Relaxed structures from a DFT study of CH2N adsorbed on Mo(321)

They can include metastable forms and reference structures, such as a clean host or a free molecule. Learned potentials proposed many of the starting structures, and made any amorphous part.

A slab (CH2Mo66N), relaxed in rev-vdW-DF2 with the first 30 atoms held:
70
Lattice="9.9571 0 0 -1.9914 11.1768 0 0 0 22.5" pbc="T T F"
Mo 0 0 6
Mo 7.966 1.863 6
Mo 5.974 3.726 6
Mo 3.983 5.588 6
Mo 1.991 7.451 6
Mo 0 9.314 6
Mo 2.987 0.532 6.841
Mo 0.996 2.395 6.841
Mo 8.961 4.258 6.841
Mo 6.97 6.121 6.841
Mo 4.978 7.983 6.841
Mo 2.987 9.846 6.841
Mo 5.974 1.065 7.683
Mo 3.983 2.927 7.683
Mo 1.991 4.79 7.683
Mo 0 6.653 7.683
Mo 7.966 8.516 7.683
Mo 5.974 10.379 7.683
Mo 8.961 1.597 8.525
Mo 6.97 3.46 8.525
Mo 4.978 5.322 8.525
Mo 2.987 7.185 8.525
Mo 0.996 9.048 8.525
Mo -0.996 10.911 8.525
Mo 3.983 0.266 9.366
Mo 1.991 2.129 9.366
Mo 0 3.992 9.366
Mo 7.966 5.854 9.366
Mo 5.974 7.717 9.366
Mo 3.983 9.58 9.366
Mo 6.991 0.788 10.202
Mo 4.998 2.657 10.225
Mo 3.01 4.517 10.219
Mo 1.018 6.379 10.217
Mo -0.97 8.237 10.207
Mo 6.979 10.114 10.21
Mo 0.044 1.3 11.064
Mo 8.004 3.161 11.075
Mo 6.011 5.028 11.068
Mo 4.023 6.892 11.073
Mo 2.039 8.759 11.079
Mo 0.046 10.619 11.058
Mo 5.009 0 11.898
Mo 3.015 1.843 11.909
Mo 1.026 3.693 11.912
Mo -0.961 5.563 11.905
Mo 7.002 7.413 11.901
Mo 5.016 9.302 11.916
Mo 8.046 9.775 12.715
Mo 8.004 0.521 12.797
Mo 5.983 2.385 12.762
Mo 3.99 4.264 12.783
Mo 2.016 6.105 12.767
Mo 0.042 7.955 12.773
Mo 0.948 1.029 13.506
Mo 8.93 2.968 13.514
Mo 6.927 4.808 13.487
Mo 4.962 6.656 13.493
Mo 2.993 8.552 13.498
Mo 0.959 10.387 13.486
Mo 3.933 1.574 14.241
Mo 1.953 3.454 14.222
Mo -0.023 5.286 14.225
Mo 7.929 7.169 14.229
Mo 6.053 9.087 14.216
Mo 3.821 10.975 14.289
N 5.835 11.064 14.834
C 8.783 0.938 14.942
H 9.766 0.586 15.377
H 8.42 1.82 15.528

A slab (CH2Mo66N), relaxed in rev-vdW-DF2 with the first 30 atoms held:
70
Lattice="9.9571 0 0 -1.9914 11.1768 0 0 0 22.5" pbc="T T F"
Mo 0 0 6
Mo 7.966 1.863 6
Mo 5.974 3.726 6
Mo 3.983 5.588 6
Mo 1.991 7.451 6
Mo 0 9.314 6
Mo 2.987 0.532 6.841
Mo 0.996 2.395 6.841
Mo 8.961 4.258 6.841
Mo 6.97 6.121 6.841
Mo 4.978 7.983 6.841
Mo 2.987 9.846 6.841
Mo 5.974 1.065 7.683
Mo 3.983 2.927 7.683
Mo 1.991 4.79 7.683
Mo 0 6.653 7.683
Mo 7.966 8.516 7.683
Mo 5.974 10.379 7.683
Mo 8.961 1.597 8.525
Mo 6.97 3.46 8.525
Mo 4.978 5.322 8.525
Mo 2.987 7.185 8.525
Mo 0.996 9.048 8.525
Mo -0.996 10.911 8.525
Mo 3.983 0.266 9.366
Mo 1.991 2.129 9.366
Mo 0 3.992 9.366
Mo 7.966 5.854 9.366
Mo 5.974 7.717 9.366
Mo 3.983 9.58 9.366
Mo 6.995 0.782 10.219
Mo 5.002 2.651 10.208
Mo 3.007 4.517 10.214
Mo 1.017 6.381 10.219
Mo -0.977 8.239 10.217
Mo 6.997 10.102 10.22
Mo 2.015 8.75 11.038
Mo 0.043 1.301 11.068
Mo 8.009 3.165 11.069
Mo 6.016 5.036 11.056
Mo 4.01 6.902 11.073
Mo 0.042 10.615 11.079
Mo 3.032 1.844 11.9
Mo 1.033 3.703 11.898
Mo -0.957 5.565 11.91
Mo 7.013 7.442 11.908
Mo 5.014 9.299 11.91
Mo 3.015 11.142 11.911
Mo 6.014 2.397 12.749
Mo 7.999 0.497 12.79
Mo 4.004 4.236 12.768
Mo 2.02 6.109 12.774
Mo 0.035 7.968 12.764
Mo 8.021 9.829 12.774
Mo 0.972 1.096 13.485
Mo 8.929 2.933 13.483
Mo 6.946 4.807 13.484
Mo 4.976 6.591 13.46
Mo 1.002 10.398 13.477
Mo 3.003 8.526 13.585
Mo 3.994 1.603 14.231
Mo 1.956 3.432 14.212
Mo -0.01 5.285 14.216
Mo 7.924 7.177 14.226
Mo 5.888 8.954 14.254
Mo 3.932 11.058 14.294
N 4.142 9.297 15.323
C 3.178 8.482 15.877
H 3.495 7.524 16.308
H 2.321 8.96 16.369
